Relaxed structures: Fm-3m Au(111) on P63/mmc Ru2B3(10-11)

5 cells of Au(111) on 1 of Ru2B3(10-11), with [10-1] along [1-210]; the film is strained by +3.3% and +0.0% in the plane and −2.2% along its normal. The learned potential PET-MAD placed the film on the substrate, for up to three pairs of terminations. DFT then relaxed up to 6 Å on each side of the interface, with the rest of the substrate held and the rest of the film rigid, and the same atoms of each slab alone.

The interface (25 Au, 30 B and 20 Ru atoms), relaxed in r2SCAN+rVV10:
75
Lattice="2.907 0 0 -1.4535 13.0063 0 0 0 35.84" pbc="T T F"
B 1.456 7.822 6.684
B 0.003 11.267 6.739
B 1.454 4.878 7.114
Ru 0 9.207 7.065
Ru 1.454 2.772 7.537
Ru 0.002 6.401 7.527
B 0.001 4.271 7.863
Ru 0.003 12.879 7.943
B 0.003 1.432 8.322
B 0.003 10.816 8.455
B 0.002 8.101 8.886
B 1.456 11.775 9.06
B 0 5.352 9.432
Ru 1.455 9.622 9.51
Ru -0.001 3.212 9.87
Ru 1.455 6.877 10.013
Ru -0.001 0.465 10.416
B 1.453 4.744 10.413
B 1.454 11.341 10.845
B 1.453 1.993 10.95
B 1.455 8.569 11.383
B 0 12.267 11.504
B 1.454 5.832 11.915
Ru 0 10.117 11.925
Ru 1.454 3.695 12.336
Ru 0 7.362 12.468
Ru 1.454 0.94 12.88
B 0 5.225 12.89
B -0.001 11.805 13.298
B 0 2.476 13.421
B 0 9.066 13.845
B 1.453 12.724 13.969
B 0 6.313 14.379
Ru 1.453 10.593 14.378
Ru 0 4.174 14.786
Ru 1.454 7.843 14.919
Ru 0 1.409 15.32
B 1.454 5.704 15.347
B 1.454 12.273 15.771
B 1.454 2.97 15.873
B 1.454 0.194 16.444
B 1.454 9.551 16.363
B 1.454 6.806 16.845
Ru 0 11.109 16.84
Ru 1.455 4.672 17.261
Ru 0.001 8.293 17.337
Ru 1.456 1.898 17.711
B 0.001 6.213 17.726
B 0.002 3.312 18.211
B 0.001 12.766 18.202
Au 0 11.035 19.614
Au 0.001 0.599 19.759
Au 1.456 8.632 19.763
Au 0.002 6.134 19.878
Au 1.456 3.55 19.959
Au 1.453 1.639 22.087
Au -0.002 9.539 22.094
Au 1.453 12.055 22.111
Au -0.001 4.319 22.209
Au 1.45 6.948 22.2
Au -0.002 2.596 24.448
Au 1.452 5.197 24.448
Au -0.002 7.799 24.448
Au 1.452 10.4 24.448
Au -0.002 13.001 24.448
Au -0.001 0.873 26.76
Au 1.453 3.474 26.76
Au 0 6.075 26.76
Au 1.453 8.676 26.76
Au 0 11.278 26.76
Au 1.455 1.755 29.124
Au 0.002 4.356 29.124
Au 1.455 6.957 29.124
Au 0.002 9.559 29.124
Au 1.455 12.16 29.124

The slab of P63/mmc Ru2B3(10-11) alone (30 B and 20 Ru atoms), relaxed in r2SCAN+rVV10:
50
Lattice="2.907 0 0 -1.4535 13.0063 0 0 0 25.6" pbc="T T F"
B 1.456 7.822 7.083
B 0.003 11.267 7.138
B 1.454 4.878 7.513
Ru 0 9.207 7.464
Ru 1.454 2.772 7.935
Ru 0.002 6.401 7.926
B 0.001 4.271 8.262
Ru 0.003 12.879 8.342
B 0.003 1.432 8.72
B 0.003 10.816 8.854
B 0.002 8.101 9.284
B 1.456 11.775 9.459
B 0 5.352 9.83
Ru 1.455 9.622 9.909
Ru -0.001 3.212 10.268
Ru 1.455 6.877 10.411
Ru -0.001 0.465 10.815
B 1.453 4.744 10.811
B 1.454 11.341 11.244
B 1.453 1.993 11.348
B 1.455 8.569 11.782
B 0 12.267 11.903
B 1.454 5.832 12.313
Ru 0 10.117 12.323
Ru 1.454 3.695 12.735
Ru 0 7.362 12.867
Ru 1.454 0.94 13.278
B 0 5.225 13.288
B -0.001 11.803 13.693
B 0 2.488 13.815
B -0.001 9.056 14.252
B 1.453 12.72 14.348
B -0.001 6.309 14.785
Ru 1.453 10.591 14.773
Ru -0.001 4.172 15.197
Ru 1.453 7.839 15.32
Ru 0 1.419 15.695
B 1.452 5.705 15.763
B 1.453 12.287 16.136
B 1.452 2.944 16.316
B 1.453 0.245 16.746
B 1.453 9.58 16.817
Ru -0.001 11.155 17.231
B 1.453 6.785 17.31
Ru 1.453 4.646 17.674
Ru 0 8.284 17.685
B 0 6.201 18.095
Ru 1.453 1.846 18.17
B -0.002 12.771 18.44
B -0.001 3.252 18.477

The strained slab of Fm-3m Au(111) alone (25 Au atoms), relaxed in r2SCAN+rVV10:
25
Lattice="2.907 0 0 -1.4535 13.0063 0 0 0 22.4" pbc="T T F"
Au -0.009 0.759 6.574
Au 1.445 3.361 6.575
Au -0.009 5.964 6.574
Au 1.444 8.565 6.572
Au -0.009 11.165 6.573
Au 1.447 1.663 8.903
Au -0.006 4.265 8.902
Au 1.447 6.867 8.902
Au -0.006 9.466 8.902
Au 1.447 12.067 8.902
Au 0.01 2.559 11.202
Au 1.463 5.16 11.202
Au 0.01 7.762 11.202
Au 1.463 10.363 11.202
Au 0.01 12.964 11.202
Au 0.011 0.836 13.514
Au 1.464 3.437 13.514
Au 0.011 6.038 13.514
Au 1.464 8.639 13.514
Au 0.011 11.241 13.514
Au 1.466 1.718 15.878
Au 0.013 4.319 15.878
Au 1.466 6.92 15.878
Au 0.013 9.521 15.878
Au 1.466 12.123 15.878

The interface (25 Au, 30 B and 20 Ru atoms), relaxed in r2SCAN+rVV10:
75
Lattice="2.907 0 0 -1.4535 13.0063 0 0 0 38.4" pbc="T T F"
Ru 0.001 2.335 7.574
B 1.461 3.762 8.065
Ru 1.454 12.492 8.192
B 1.456 1.067 8.447
B 1.454 10.411 8.533
B 0.001 11.243 9.05
B 1.457 7.594 9.149
B 1.453 4.868 9.314
Ru 0.001 9.138 9.509
Ru 1.453 2.708 9.979
Ru 0.002 6.403 10.061
B -0.001 4.291 10.415
Ru -0.001 12.97 10.497
B 0 10.827 10.89
B -0.002 1.506 11.036
B 0.001 8.091 11.456
B 1.453 11.753 11.566
B 0 5.338 11.95
Ru 1.454 9.624 12.004
Ru 0 3.214 12.392
Ru 1.454 6.874 12.544
Ru 0 0.453 12.936
B 1.454 4.737 12.946
B 1.454 11.322 13.358
B 1.454 1.993 13.488
B 1.454 8.577 13.9
B 0 12.254 14.03
B 1.454 5.82 14.444
Ru 0 10.118 14.456
Ru 1.454 3.688 14.84
Ru 0 7.349 14.993
Ru 1.453 0.946 15.406
B 0.001 5.213 15.42
B -0.001 11.827 15.825
B 0 2.474 15.943
B -0.002 9.069 16.355
B 1.453 12.75 16.518
B 0 6.256 16.937
Ru 1.453 10.609 16.892
Ru 0 4.15 17.319
Ru 1.455 7.828 17.399
Ru -0.002 1.421 17.891
B 1.454 5.678 17.99
B 1.453 12.296 18.329
B 1.453 3.03 18.366
B 1.455 9.482 18.805
B 1.452 0.151 19.013
B 1.452 6.736 19.308
Ru 0 11.034 19.267
Ru 0 8.255 19.807
Au 1.456 2.026 20.286
Au 0.002 4.033 21.476
Au 1.456 6.477 21.462
Au 1.454 9.961 21.547
Au -0.006 12.579 21.54
Au -0.006 0.566 23.731
Au 1.453 3.044 23.735
Au 1.451 8.249 23.733
Au 0.001 5.694 23.792
Au -0.001 10.882 23.807
Au 1.458 1.379 26.064
Au 0.005 3.98 26.064
Au 1.458 6.581 26.064
Au 0.005 9.182 26.064
Au 1.458 11.784 26.064
Au 0.006 2.256 28.375
Au 1.46 4.857 28.375
Au 0.006 7.459 28.375
Au 1.46 10.06 28.375
Au 0.006 12.661 28.375
Au 0.008 0.537 30.74
Au 1.462 3.138 30.74
Au 0.008 5.74 30.74
Au 1.462 8.341 30.74
Au 0.008 10.942 30.74

The slab of P63/mmc Ru2B3(10-11) alone (30 B and 20 Ru atoms), relaxed in r2SCAN+rVV10:
50
Lattice="2.907 0 0 -1.4535 13.0063 0 0 0 25.6" pbc="T T F"
Ru 0.001 2.335 6.677
B 1.461 3.762 7.168
Ru 1.454 12.492 7.295
B 1.456 1.067 7.551
B 1.454 10.411 7.636
B 0.001 11.243 8.153
B 1.457 7.594 8.252
B 1.453 4.868 8.417
Ru 0.001 9.138 8.612
Ru 1.453 2.708 9.082
Ru 0.002 6.403 9.164
B -0.001 4.291 9.519
Ru -0.001 12.97 9.601
B 0 10.827 9.993
B -0.002 1.506 10.139
B 0.001 8.091 10.559
B 1.453 11.753 10.669
B 0 5.338 11.053
Ru 1.454 9.624 11.107
Ru 0 3.214 11.495
Ru 1.454 6.874 11.647
Ru 0 0.453 12.04
B 1.454 4.737 12.05
B 1.454 11.322 12.461
B 1.454 1.993 12.591
B 1.454 8.577 13.003
B 0 12.254 13.133
B 1.454 5.819 13.551
Ru 0 10.116 13.556
Ru 1.454 3.69 13.952
Ru 0 7.349 14.101
Ru 1.453 0.942 14.496
B 0 5.214 14.54
B -0.001 11.821 14.921
B 0 2.471 15.036
B -0.001 9.072 15.46
B 1.453 12.738 15.601
Ru 1.453 10.599 15.986
B 0.001 6.26 16.056
Ru 0.001 4.152 16.443
Ru 1.454 7.834 16.503
Ru 0 1.429 16.986
B 1.454 5.686 17.127
B 1.455 2.939 17.375
B 1.454 12.32 17.436
B 1.454 0.143 17.966
B 1.456 9.489 17.968
Ru 0.001 11.068 18.329
B 1.452 6.841 18.396
Ru 0.002 8.245 18.934
